Relaxed point defects in RbZn4As3 (P4/mmm)

Each is one defect in a periodic cell, named by the atoms that it adds and removes. Nearby atoms may have rearranged, and its site needn't be the most stable one. Unless it was free, the lattice is the bulk crystal's, which may come from another functional.

One As vacancy (As23Rb8Zn32, charge -3), relaxed in r2SCAN+rVV10:
63
Lattice="-8.2458 -8.2458 0 8.2458 -8.2458 0 0 -8.2458 10.3105" pbc="T T T"
Rb -0.004 -4.086 0.034
Rb 0.007 -16.425 0.061
As 2.041 -10.271 2.04
As -2.11 -14.358 2.112
As -2.128 -10.266 2.126
As 1.992 -6.119 2.122
As 6.205 -10.274 2.168
As -2.124 -6.184 2.178
As 1.914 -14.481 2.37
As -6.358 -10.07 2.391
Zn -0.009 -10.435 3.414
Zn 4.104 -10.346 3.446
Zn -4.172 -14.436 3.457
Zn -6.324 -12.274 3.499
Zn -2.107 -12.342 3.523
Zn 2.034 -12.325 3.501
Zn 6.22 -12.346 3.535
Zn 2.026 -8.242 3.504
Zn -1.995 -16.446 3.614
Zn 4.04 -14.539 3.594
Zn -4.213 -10.263 3.565
Zn -2.069 -8.253 3.579
Zn -0.032 -6.353 3.567
Zn -0.203 -14.66 3.79
Zn -0.199 -18.37 3.953
Zn 1.633 -16.467 4.21
As -4.132 -12.394 5.149
As -0.001 -12.442 5.149
As 4.03 -8.292 5.052
As -0.003 -4.415 5.15
As 4.131 -12.392 5.152
As 0 -8.532 5.153
As -4.034 -8.292 5.25
Zn -1.629 -16.469 6.092
Zn 0.194 -18.376 6.354
Zn 0.203 -14.656 6.499
Zn 1.991 -16.447 6.689
Zn -4.043 -14.539 6.71
Zn 4.21 -10.256 6.738
Zn 2.066 -8.252 6.727
Zn 0.03 -6.352 6.733
Zn 4.169 -14.436 6.845
Zn -6.223 -12.345 6.76
Zn -2.037 -12.325 6.798
Zn 2.108 -12.338 6.774
Zn 6.317 -12.276 6.801
Zn -2.026 -8.243 6.799
Zn 0.006 -10.441 6.891
Zn -4.108 -10.344 6.856
As -1.892 -18.319 7.914
As -1.913 -14.482 7.927
As 2.037 -18.522 8.135
As -6.123 -14.426 8.125
As 2.105 -14.356 8.185
As 6.252 -14.366 8.179
As 2.125 -10.266 8.178
As -2.046 -10.274 8.261
Rb -0.011 -16.424 10.24
Rb 0 -20.578 10.27
Rb -4.121 -20.521 10.307
Rb -4.126 -16.452 10.306
Rb 4.122 -16.449 10.306
Rb -4.124 -12.424 10.305

One As vacancy (As23Rb8Zn32, charge -1), relaxed in r2SCAN+rVV10:
63
Lattice="-8.2458 -8.2458 0 8.2458 -8.2458 0 0 -8.2458 10.3105" pbc="T T T"
Rb 0.002 -16.491 0.052
As -2.119 -10.295 2.13
As 2.044 -10.324 2.08
As -2.12 -6.199 2.132
As 2.043 -6.172 2.079
As -2.069 -14.446 2.163
As 6.175 -10.293 2.161
As 1.935 -14.57 2.36
As -6.304 -10.174 2.352
Zn -0.016 -10.29 3.427
Zn -0.015 -6.203 3.428
Zn -4.144 -14.44 3.471
Zn -6.221 -12.36 3.496
Zn -2.089 -12.368 3.506
Zn 2.023 -12.381 3.497
Zn 6.157 -12.373 3.507
Zn 4.101 -10.301 3.474
Zn 2.051 -8.248 3.523
Zn 4.068 -14.497 3.574
Zn -4.174 -10.242 3.572
Zn -2.089 -8.249 3.569
Zn -0.137 -18.471 3.739
Zn -1.899 -16.494 3.713
Zn -0.142 -14.522 3.754
Zn 1.684 -16.499 4.091
As 4.051 -8.245 5.08
As -4.124 -12.369 5.152
As 4.121 -12.368 5.15
As -0.002 -12.335 5.152
As -4.057 -8.247 5.22
As 0.001 -8.247 5.152
As 0 -4.155 5.151
Zn -1.687 -16.482 6.205
Zn 0.139 -18.459 6.545
Zn 1.895 -16.489 6.585
Zn 0.135 -14.512 6.558
Zn -4.074 -14.496 6.732
Zn 4.175 -10.24 6.725
Zn 2.086 -8.244 6.738
Zn 4.14 -14.436 6.823
Zn -6.158 -12.37 6.799
Zn -2.026 -12.378 6.807
Zn 2.086 -12.364 6.798
Zn 6.221 -12.354 6.804
Zn -4.104 -10.296 6.827
Zn -2.054 -8.245 6.773
Zn 0.015 -10.289 6.879
Zn 0.014 -6.201 6.876
As -1.938 -18.411 7.938
As -1.943 -14.564 7.949
As 2.068 -18.534 8.138
As 2.068 -14.448 8.139
As -6.13 -14.443 8.175
As 6.198 -14.413 8.218
As -2.046 -10.32 8.221
As 2.12 -10.294 8.173
Rb -4.124 -20.577 10.307
Rb -0.002 -20.615 10.307
Rb -4.124 -16.492 10.307
Rb -0.003 -16.492 10.251
Rb 4.121 -16.491 10.306
Rb -4.123 -12.408 10.305
Rb -0.002 -12.368 10.307

One Rb vacancy (As24Rb7Zn32, charge -1), relaxed in r2SCAN+rVV10:
63
Lattice="-8.2458 -8.2458 0 8.2458 -8.2458 0 0 -8.2458 10.3105" pbc="T T T"
Rb 0.002 -12.477 0
Rb 0.003 -8.193 -0.001
Rb 0.003 -3.904 -0.001
As -2.066 -14.378 2.139
As 2.062 -14.374 2.141
As -6.185 -10.25 2.143
As -2.067 -10.261 2.122
As 2.06 -10.253 2.128
As 6.184 -10.258 2.142
As -2.066 -6.129 2.118
As 2.058 -6.128 2.123
Zn -0.001 -18.604 3.498
Zn -2.067 -16.45 3.521
Zn 2.053 -16.446 3.529
Zn -4.128 -14.491 3.503
Zn -0.003 -14.517 3.489
Zn 4.121 -14.484 3.498
Zn -6.187 -12.322 3.531
Zn -2.078 -12.332 3.533
Zn 2.055 -12.326 3.534
Zn 6.176 -12.327 3.539
Zn -4.127 -10.384 3.507
Zn -0.007 -10.381 3.495
Zn 4.122 -10.385 3.505
Zn -2.08 -8.203 3.511
Zn 2.057 -8.199 3.524
Zn -0.007 -6.24 3.488
As -0.007 -8.353 5.137
As -0.001 -16.601 5.164
As -4.123 -12.484 5.156
As -0.003 -12.484 5.152
As 4.12 -12.483 5.153
As -4.118 -8.355 5.152
As 4.126 -8.358 5.151
As 0.005 -4.235 5.154
Zn 0.007 -18.629 6.808
Zn -2.059 -16.446 6.787
Zn 2.077 -16.447 6.781
Zn -4.115 -14.495 6.806
Zn 0.006 -14.489 6.811
Zn 4.128 -14.491 6.804
Zn -6.162 -12.328 6.783
Zn -2.059 -12.32 6.779
Zn 2.068 -12.324 6.777
Zn 6.181 -12.322 6.764
Zn -4.114 -10.371 6.804
Zn 0.002 -10.366 6.801
Zn 4.126 -10.377 6.802
Zn -2.045 -8.195 6.787
Zn 2.056 -8.2 6.762
Zn 0.004 -6.252 6.81
As -2.057 -18.5 8.179
As 2.068 -18.498 8.183
As -6.18 -14.381 8.163
As -2.053 -14.375 8.185
As 2.066 -14.378 8.183
As 6.188 -14.367 8.162
As -2.056 -10.248 8.167
As 2.063 -10.248 8.159
Rb -4.124 -20.557 10.306
Rb 4.123 -20.556 10.308
Rb -4.292 -16.44 10.307
Rb 4.293 -16.44 10.309

One Zn vacancy (As24Rb8Zn31, charge -2), relaxed in r2SCAN+rVV10:
63
Lattice="-8.2458 -8.2458 0 8.2458 -8.2458 0 0 -8.2458 10.3105" pbc="T T T"
Rb 0.004 -16.442 0.028
Rb -4.127 -12.312 0.029
Rb 0.006 -12.324 0.022
Rb 4.127 -12.315 0.025
Rb -4.119 -8.205 0.023
Rb 4.118 -8.207 0.025
Rb 0.004 -4.042 0.001
As -2.048 -14.387 2.065
As 2.054 -14.386 2.073
As -1.985 -6.146 2.12
As 1.993 -6.145 2.128
As -6.194 -10.259 2.196
As -2.061 -10.277 2.197
As 2.048 -10.278 2.201
As 6.182 -10.262 2.189
Zn -4.102 -14.465 3.305
Zn 4.112 -14.462 3.305
Zn -1.895 -16.333 3.474
Zn 1.872 -16.328 3.481
Zn -1.93 -12.459 3.507
Zn 1.897 -12.462 3.512
Zn 6.18 -12.357 3.547
Zn -2.079 -8.197 3.549
Zn -0.009 -18.646 3.565
Zn -6.203 -12.354 3.552
Zn -4.127 -10.384 3.556
Zn -0.009 -10.381 3.58
Zn 4.115 -10.387 3.554
Zn 2.06 -8.2 3.555
Zn 0.001 -6.276 3.567
As -4.107 -12.503 5.135
As 4.101 -12.504 5.134
As -4.146 -8.311 5.127
As 4.149 -8.314 5.125
As -0.006 -16.607 5.173
As -0.01 -12.495 5.197
As -0.003 -8.34 5.192
As -0.007 -4.259 5.188
Zn 0 -14.503 6.748
Zn 2.109 -8.2 6.749
Zn 0.005 -18.562 6.776
Zn -2.052 -16.449 6.772
Zn 2.064 -16.447 6.76
Zn -4.115 -14.494 6.798
Zn 4.12 -14.493 6.799
Zn -6.151 -12.333 6.764
Zn -2.073 -12.32 6.797
Zn 2.08 -12.32 6.793
Zn 6.156 -12.334 6.769
Zn 0.006 -10.469 6.769
Zn -4.108 -10.352 6.752
Zn 4.125 -10.351 6.751
Zn -2.096 -8.201 6.755
Zn 0.001 -6.27 6.847
As -2.071 -18.512 8.17
As 2.083 -18.508 8.165
As -6.174 -14.378 8.186
As -2.053 -14.381 8.187
As 2.055 -14.382 8.182
As 6.177 -14.379 8.189
As -2.063 -10.236 8.175
As 2.078 -10.236 8.171
Rb 0.002 -16.481 10.309

One interstitial As atom (As25Rb8Zn32, charge +1), loosely relaxed in r2SCAN+rVV10:
65
Lattice="-8.2458 -8.2458 0 8.2458 -8.2458 0 0 -8.2458 10.3105" pbc="T T T"
Rb 4.085 -12.353 0.039
Rb -4.211 -8.327 0.035
Rb 0.015 -8.287 0
As -5.644 -10.995 1.845
As -7.359 -9.434 2.044
As -2.074 -14.463 2.092
As -1.968 -10.353 2.1
As 2.102 -10.377 2.145
As 2.067 -6.341 2.117
As -2.087 -6.196 2.068
As 2.009 -14.474 2.154
As 6.284 -10.308 2.181
Zn 4.113 -14.34 3.441
Zn -2.069 -8.259 3.419
Zn -0.015 -6.161 3.401
Zn -4.13 -14.384 3.473
Zn -0.071 -14.297 3.508
Zn -2.086 -12.39 3.498
Zn 2.045 -12.402 3.537
Zn 6.243 -12.412 3.507
Zn -4.035 -10.265 3.525
Zn -2.158 -16.438 3.556
Zn -6.146 -12.573 3.616
Zn 0.028 -10.251 3.561
Zn 4.112 -10.202 3.571
Zn 2.013 -8.319 3.553
Zn 1.815 -16.269 3.874
Zn -0.261 -18.301 4.092
As 4.021 -16.454 5.04
As 0.086 -20.474 5.111
As 4.153 -12.253 5.096
As -0.065 -8.105 5.119
As -4.149 -16.378 5.195
As -4.06 -12.316 5.18
As -0.009 -12.272 5.182
As -0.238 -16.173 5.38
Zn 4.061 -14.362 6.65
Zn 6.19 -12.339 6.675
Zn -2.118 -8.309 6.676
Zn 2.003 -16.49 6.784
Zn -4.088 -14.327 6.848
Zn -6.153 -12.358 6.793
Zn -2.083 -12.413 6.838
Zn 2.059 -12.369 6.753
Zn -4.149 -10.233 6.76
Zn -0.029 -10.235 6.788
Zn 4.11 -10.236 6.808
Zn 2.013 -8.247 6.753
Zn 0.025 -6.086 6.751
Zn -0.017 -18.442 6.89
Zn -2.2 -16.438 7.021
Zn -0.077 -14.253 7.072
As 6.127 -14.447 7.96
As -6.178 -14.429 8.148
As -2.102 -10.327 8.146
As 2.038 -10.317 8.15
As -2.075 -18.606 8.196
As 2.069 -18.556 8.175
As 2.101 -14.446 8.163
As -2.145 -14.391 8.389
Rb 8.019 -16.236 9.824
Rb 4.335 -12.59 10.05
Rb 0.019 -20.64 10.288
Rb 4.127 -16.54 10.3
Rb 0.036 -12.377 10.306

One interstitial As atom (As25Rb8Zn32, charge +3), relaxed in r2SCAN+rVV10:
65
Lattice="-8.2458 -8.2458 0 8.2458 -8.2458 0 0 -8.2458 10.3105" pbc="T T T"
Rb -0.053 -12.353 0.039
Rb 4.183 -12.333 0.04
Rb -0.039 -8.24 0.03
Rb 4.158 -8.23 0.026
As -6.201 -10.492 1.904
As -2.137 -14.38 2.116
As 2.06 -10.293 2.102
As 2.074 -6.184 2.071
As -1.972 -6.125 2.095
As 2.069 -14.431 2.159
As -2.104 -10.23 2.151
As 6.198 -10.233 2.168
Zn 2.051 -16.708 3.07
Zn 4.246 -14.219 3.34
Zn 0.065 -18.656 3.426
Zn -0.109 -14.24 3.372
Zn -4.212 -10.423 3.412
Zn -2.04 -16.418 3.54
Zn -4.17 -14.471 3.531
Zn -6.191 -12.421 3.501
Zn -2.135 -12.297 3.525
Zn 6.256 -12.3 3.526
Zn -0.021 -10.273 3.465
Zn 4.122 -10.273 3.502
Zn -2.093 -8.161 3.519
Zn 2.053 -8.225 3.473
Zn 0.062 -6.214 3.511
Zn 2.044 -12.236 3.574
As 2.103 -15.108 5.106
As -4.194 -8.461 5.127
As -0.017 -8.279 5.137
As 0.096 -16.684 5.171
As -4.162 -12.415 5.152
As -0.025 -12.404 5.15
As 4.137 -12.405 5.154
As 4.145 -8.281 5.163
As 0.039 -4.164 5.153
Zn 2.051 -12.259 6.745
Zn -2.048 -16.411 6.786
Zn -4.18 -14.459 6.797
Zn -6.174 -12.411 6.81
Zn -2.131 -12.303 6.774
Zn 6.253 -12.3 6.765
Zn -0.003 -10.271 6.803
Zn 4.138 -10.276 6.818
Zn -2.079 -8.169 6.767
Zn 2.07 -8.22 6.83
Zn 0.046 -6.225 6.769
Zn 0.086 -18.664 6.889
Zn -0.101 -14.269 6.939
Zn -4.2 -10.395 6.881
Zn 4.202 -14.229 6.975
Zn 2.027 -16.661 7.245
As -2.024 -18.479 8.141
As -2.081 -10.234 8.131
As -6.199 -14.425 8.233
As -2.138 -14.371 8.2
As 2.047 -14.412 8.191
As 6.258 -14.375 8.185
As 2.063 -10.292 8.19
As 2.071 -18.714 8.394
Rb -4.07 -20.596 10.267
Rb -4.091 -16.48 10.277
Rb 8.206 -16.479 10.276
Rb -0.063 -12.337 10.253

One interstitial As atom (As25Rb8Zn32, charge -1), loosely relaxed in r2SCAN+rVV10:
65
Lattice="-8.2458 -8.2458 0 8.2458 -8.2458 0 0 -8.2458 10.3105" pbc="T T T"
Rb 0.021 -8.26 0.013
Rb 4.15 -12.397 0.191
As -2.21 -14.315 1.927
As -5.99 -10.46 1.909
As 2.047 -14.5 2.149
As -1.978 -10.288 2.105
As 2.006 -6.247 2.114
As 2.099 -10.365 2.179
As 6.236 -10.283 2.152
As -2.051 -6.171 2.204
Zn 0.157 -18.742 3.258
Zn 2.273 -16.638 3.325
Zn -2.23 -16.394 3.338
Zn -0.111 -14.292 3.274
Zn -6.118 -12.415 3.445
Zn -4.162 -14.449 3.463
Zn -2.084 -12.359 3.461
Zn -4.049 -10.358 3.467
Zn 2.019 -8.283 3.539
Zn 4.126 -14.494 3.564
Zn 2.043 -12.427 3.578
Zn 6.242 -12.352 3.59
Zn 0.028 -10.31 3.58
Zn 4.158 -10.317 3.563
Zn -1.973 -8.266 3.552
Zn 0.016 -6.242 3.627
As 0.806 -17.345 5.147
As -8.131 -12.455 5.146
As -0.049 -12.31 5.15
As 0.03 -8.289 5.148
As -0.755 -15.694 5.153
As -4.101 -12.41 5.151
As 4.144 -12.408 5.15
As -3.947 -8.335 5.151
As 3.998 -8.242 5.15
Zn 4.136 -14.485 6.741
Zn 2.059 -12.417 6.723
Zn 6.262 -12.338 6.704
Zn 0.032 -10.308 6.713
Zn 4.161 -10.315 6.74
Zn -1.964 -8.259 6.75
Zn 0.029 -6.239 6.666
Zn -4.156 -14.442 6.839
Zn -2.074 -12.353 6.841
Zn -4.047 -10.358 6.837
Zn 2.029 -8.277 6.752
Zn -6.114 -12.412 6.855
Zn 0.158 -18.729 7.044
Zn 2.284 -16.63 6.961
Zn -2.226 -16.383 6.97
Zn -0.103 -14.28 7.023
As -2.004 -18.519 8.149
As 2.055 -14.494 8.146
As 6.21 -14.407 8.092
As 2.101 -10.359 8.12
As -6.232 -14.491 8.186
As -1.973 -10.283 8.195
As 2.257 -18.701 8.389
As -2.202 -14.309 8.379
Rb 4.149 -12.387 10.105
Rb 0.021 -20.636 10.306
Rb -4.098 -16.499 10.306
Rb 4.146 -16.503 10.303
Rb 0.023 -12.392 10.306
Rb 0.015 -8.262 10.285

One interstitial As atom (As25Rb8Zn32, charge -3), loosely relaxed in r2SCAN+rVV10:
65
Lattice="-8.2458 -8.2458 0 8.2458 -8.2458 0 0 -8.2458 10.3105" pbc="T T T"
Rb -4.002 -12.246 0.098
Rb -0.058 -8.231 0.078
Rb 4.17 -8.202 0.08
Rb -0.154 -4.009 0.078
As 5.975 -10.48 1.937
As -1.88 -10.468 1.963
As -2.056 -14.465 2.136
As 2.026 -14.434 2.089
As -6.192 -10.291 2.102
As 2.071 -10.308 2.109
As -2.035 -6.218 2.112
As 2.044 -6.176 2.193
Zn -0.191 -18.613 3.294
Zn -2.236 -16.651 3.309
Zn -3.985 -10.313 3.319
Zn -1.849 -8.385 3.302
Zn 1.895 -16.554 3.546
Zn 4.117 -14.61 3.485
Zn -4.117 -14.395 3.546
Zn -1.968 -12.404 3.521
Zn 2.07 -12.403 3.49
Zn 6.027 -12.422 3.516
Zn -6.204 -12.324 3.516
Zn 0.062 -10.339 3.543
Zn 2.072 -8.253 3.539
Zn -0.019 -14.536 3.645
Zn 4.076 -10.316 3.57
Zn -0.013 -6.156 3.598
As -0.408 -16.75 4.913
As -3.661 -8.472 4.909
As -4.073 -12.296 5.09
As 8.166 -12.281 5.082
As 0.051 -8.262 5.114
As 4.107 -8.204 5.096
As 0.068 -12.298 5.194
As 4.055 -12.28 5.197
As 2.261 -15.323 5.641
Zn -4.062 -14.368 6.635
Zn -6.197 -12.252 6.584
Zn 2.085 -8.198 6.639
Zn -0.052 -6.138 6.587
Zn -2.092 -16.494 6.725
Zn -4.138 -10.183 6.729
Zn 4.126 -10.235 6.741
Zn -2.03 -8.238 6.738
Zn 0.024 -18.419 6.771
Zn -2.011 -12.329 6.762
Zn 6.151 -12.324 6.766
Zn -0.01 -10.238 6.79
Zn 0.201 -14.439 6.855
Zn 2.025 -12.337 7.02
Zn 3.94 -14.291 7.118
Zn 2.006 -16.255 7.724
As -6.193 -14.334 7.963
As -2.001 -14.434 8.082
As 6.185 -14.426 8.112
As 2.079 -18.566 8.215
As -2.062 -18.536 8.18
As -2.078 -10.294 8.18
As 2.067 -10.157 8.171
As 2.065 -14.054 8.846
Rb 0.06 -20.69 10.21
Rb -4.192 -12.48 10.204
Rb 8.241 -16.456 10.272
Rb -4.131 -16.444 10.264

One interstitial Rb atom (As24Rb9Zn32, charge +1), loosely relaxed in r2SCAN+rVV10:
65
Lattice="-8.2458 -8.2458 0 8.2458 -8.2458 0 0 -8.2458 10.3105" pbc="T T T"
Rb -4.141 -12.303 0.014
Rb 0.009 -12.316 0.012
Rb 4.109 -12.315 0.014
Rb -6.161 -8.168 0.005
Rb -3.188 -8.205 0.006
Rb 0.215 -8.196 0.013
Rb 3.919 -8.195 0.017
Rb 7.332 -8.212 0.02
Rb 0.013 -4.06 0.013
As -2.119 -14.348 2.174
As -2.01 -10.284 2.187
As 2.057 -10.255 2.179
As 6.127 -10.282 2.183
As -2.006 -6.101 2.178
As 2.058 -6.127 2.174
As 2.053 -14.279 2.275
As -6.197 -10.319 2.268
Zn -4.149 -14.52 3.549
Zn -0.056 -14.519 3.53
Zn 4.167 -14.521 3.518
Zn -4.084 -10.388 3.534
Zn -0.056 -18.64 3.553
Zn -2.097 -16.451 3.551
Zn 2.049 -16.438 3.597
Zn -6.192 -12.375 3.623
Zn -2.072 -12.329 3.567
Zn 6.181 -12.329 3.568
Zn 0.019 -10.39 3.562
Zn 4.096 -10.394 3.557
Zn -2.04 -8.205 3.552
Zn 2.053 -8.208 3.561
Zn 0.022 -6.275 3.555
Zn 2.054 -12.266 3.654
As -0.018 -16.609 5.162
As -4.095 -12.493 5.168
As -0.034 -12.496 5.172
As 4.153 -12.501 5.168
As -4.11 -8.362 5.157
As -0.015 -8.364 5.182
As 4.135 -8.367 5.179
As -0.03 -4.251 5.174
Zn 2.064 -12.374 6.708
Zn -6.179 -12.258 6.689
Zn 2.068 -8.189 6.742
Zn 0.021 -18.629 6.787
Zn -2.032 -16.45 6.794
Zn 2.068 -16.444 6.774
Zn -4.076 -14.519 6.804
Zn 0.017 -14.516 6.796
Zn 4.101 -14.519 6.795
Zn -2.058 -12.325 6.781
Zn 6.188 -12.332 6.78
Zn -4.141 -10.38 6.781
Zn -0.048 -10.391 6.798
Zn 4.172 -10.397 6.79
Zn -2.084 -8.202 6.794
Zn -0.048 -6.272 6.817
As -6.182 -14.277 8.063
As 2.063 -10.319 8.064
As -2.01 -18.53 8.158
As 2.063 -18.492 8.159
As 2.059 -14.368 8.167
As -2.015 -14.348 8.167
As 6.13 -14.35 8.17
As -2.114 -10.279 8.16

One interstitial Zn atom (As24Rb8Zn33, charge +2), relaxed in r2SCAN+rVV10:
65
Lattice="-8.2458 -8.2458 0 8.2458 -8.2458 0 0 -8.2458 10.3105" pbc="T T T"
Rb 0.052 -16.39 0.043
Rb 0.056 -12.376 0.025
Rb 4.067 -12.379 0.022
Rb -4.17 -8.143 0.037
As -2.067 -10.273 1.969
As 6.181 -10.276 1.968
As -2.104 -14.39 2.102
As -6.185 -10.271 2.125
As 2.06 -10.197 2.087
As -2.019 -6.148 2.099
As 2.056 -6.128 2.211
As 2.059 -14.373 2.58
Zn -0.056 -18.667 3.4
Zn -2.132 -16.522 3.41
Zn -2.095 -12.295 3.423
Zn 6.201 -12.298 3.424
Zn -4.072 -10.413 3.408
Zn -0.059 -10.326 3.391
Zn 4.174 -10.336 3.398
Zn -2.01 -8.277 3.413
Zn -0.227 -14.55 3.625
Zn -4.118 -14.496 3.559
Zn 4.347 -14.55 3.616
Zn -6.192 -12.315 3.591
Zn 2.043 -12.08 3.609
Zn 2.05 -8.209 3.584
Zn -0.015 -6.253 3.565
Zn 2.046 -16.674 3.719
As -0.144 -16.723 5.149
As -0.128 -12.364 5.15
As 4.167 -8.407 5.148
Zn 2.082 -14.236 5.153
As -4.07 -12.436 5.152
As 4.243 -12.367 5.154
As -3.987 -8.468 5.156
As -0.051 -8.41 5.152
As -0.057 -4.191 5.152
Zn 2.061 -16.668 6.589
Zn -0.222 -14.55 6.666
Zn -4.106 -14.494 6.739
Zn 4.349 -14.546 6.7
Zn -6.179 -12.309 6.71
Zn 2.058 -12.078 6.696
Zn 2.069 -8.207 6.713
Zn -0.005 -6.25 6.737
Zn -0.054 -18.659 6.901
Zn -2.122 -16.521 6.89
Zn -2.081 -12.292 6.88
Zn 6.214 -12.297 6.879
Zn -4.07 -10.413 6.898
Zn -0.056 -10.326 6.912
Zn 4.175 -10.329 6.903
Zn -1.995 -8.273 6.893
As 2.06 -14.371 7.727
As -6.18 -14.374 8.089
As 2.061 -18.512 8.176
As -2.096 -14.391 8.196
As 6.235 -14.39 8.205
As 2.062 -10.193 8.216
As -2.065 -18.519 8.33
As -2.063 -10.273 8.333
Rb 0.046 -16.393 10.265
Rb 4.073 -16.388 10.261
Rb 0.056 -12.375 10.279
Rb 4.065 -12.379 10.277

As in place of one Zn atom (As25Rb8Zn31, charge +1), relaxed in r2SCAN+rVV10:
64
Lattice="-8.2458 -8.2458 0 8.2458 -8.2458 0 0 -8.2458 10.3105" pbc="T T T"
Rb 0.001 -16.439 -0.001
As -6.152 -10.335 1.992
As -2.077 -10.275 2.012
As 2.093 -10.269 1.997
As 6.166 -10.327 2.006
As -2.12 -6.177 2.188
As 2.094 -6.177 2.183
As -1.917 -14.424 2.379
As 1.899 -14.424 2.379
Zn 0.01 -18.69 3.327
Zn 0.012 -10.174 3.335
Zn -4.122 -10.327 3.41
Zn 4.125 -10.328 3.409
Zn 2.082 -16.666 3.539
Zn -6.175 -12.328 3.504
Zn 6.159 -12.328 3.51
Zn 2.081 -12.19 3.549
Zn -2.083 -8.276 3.51
Zn 2.069 -8.276 3.502
Zn -2.104 -16.656 3.557
Zn -2.094 -12.197 3.562
Zn -0.013 -6.185 3.614
Zn -4.126 -14.459 3.65
Zn 4.098 -14.462 3.659
As -0.009 -14.441 4.013
As 0.002 -20.592 5.136
As 0 -16.908 5.1
As 0.002 -11.953 5.112
As 0.005 -8.259 5.138
As -4.144 -12.342 5.15
As 4.133 -12.344 5.153
As -4.113 -8.358 5.154
As 4.101 -8.359 5.152
Zn -2.003 -16.566 6.728
Zn 2.009 -16.564 6.735
Zn -4.129 -14.453 6.701
Zn 4.154 -14.456 6.701
Zn 0.025 -14.407 6.739
Zn -2.014 -12.276 6.73
Zn 2.023 -12.28 6.739
Zn 0.02 -6.18 6.67
Zn -6.167 -12.332 6.791
Zn 6.176 -12.33 6.788
Zn -2.06 -8.27 6.788
Zn 2.073 -8.266 6.797
Zn 0.001 -18.726 6.932
Zn -4.125 -10.325 6.874
Zn 4.121 -10.324 6.874
Zn 0.002 -10.137 6.928
As -2.029 -14.423 8.006
As 2.066 -14.423 8.022
As -6.173 -14.42 8.119
As 6.204 -14.422 8.109
As -2.069 -18.54 8.242
As 2.068 -18.545 8.246
As -2.07 -10.301 8.244
As 2.07 -10.296 8.249
Rb 0.001 -20.651 10.309
Rb -4.118 -16.426 10.278
Rb 0 -16.411 10.277
Rb 4.131 -16.414 10.273
Rb -4.12 -12.415 10.275
Rb -0.001 -12.435 10.276
Rb 4.133 -12.427 10.272

Rb in place of one As atom (As23Rb9Zn32, charge +2), loosely relaxed in r2SCAN+rVV10:
64
Lattice="-8.2458 -8.2458 0 8.2458 -8.2458 0 0 -8.2458 10.3105" pbc="T T T"
Rb 0.031 -8.22 0.037
Rb 4.097 -8.211 0.047
Rb 0.03 -4.133 0.04
Rb 4.092 -4.135 0.051
Rb 2.06 -14.398 0.972
As -2.065 -10.293 2.145
As 6.183 -10.286 2.144
As -1.792 -14.414 2.174
As 2.055 -10.587 2.186
As -6.192 -10.042 2.188
As -2.346 -6.167 2.16
As 2.062 -6.188 2.15
Zn -0.014 -18.518 3.521
Zn -2.021 -16.479 3.522
Zn -4.047 -14.446 3.497
Zn -2.021 -12.352 3.521
Zn 6.128 -12.351 3.514
Zn -6.196 -12.3 3.513
Zn -0.015 -10.367 3.518
Zn 4.126 -10.361 3.512
Zn -4.121 -10.276 3.514
Zn 2.047 -8.323 3.511
Zn -2.12 -8.235 3.514
Zn -0.094 -6.197 3.464
Zn 2.056 -16.313 3.784
Zn 0.142 -14.446 3.793
Zn 3.951 -14.446 3.789
Zn 2.058 -12.541 3.804
As -4.113 -12.389 5.098
As -0.013 -8.266 5.091
As 4.129 -8.272 5.097
As -0.014 -4.145 5.094
As -0.014 -16.527 5.259
As 4.139 -16.539 5.258
As -0.017 -12.375 5.258
As 4.145 -12.364 5.258
Zn -4.122 -14.445 6.745
Zn -6.182 -12.363 6.729
Zn 2.061 -8.231 6.726
Zn -0.002 -6.199 6.742
Zn 0.033 -18.618 6.806
Zn -2.095 -16.45 6.794
Zn -2.103 -12.397 6.799
Zn 6.226 -12.394 6.803
Zn -4.144 -10.365 6.821
Zn 0.034 -10.262 6.801
Zn 4.105 -10.272 6.82
Zn -2.029 -8.205 6.794
Zn 2.07 -16.503 6.881
Zn -0.024 -14.438 6.913
Zn 4.152 -14.438 6.907
Zn 2.071 -12.332 6.871
As -2.051 -18.539 8.116
As -6.184 -14.418 8.094
As -2.047 -10.3 8.113
As 2.063 -18.596 8.206
As -2.118 -14.424 8.216
As 2.066 -14.415 8.227
As 6.24 -14.423 8.218
As 2.064 -10.24 8.202
Rb -0.225 -20.397 10.191
Rb -3.916 -16.706 10.194
Rb -3.911 -12.132 10.196
Rb -0.215 -8.442 10.19
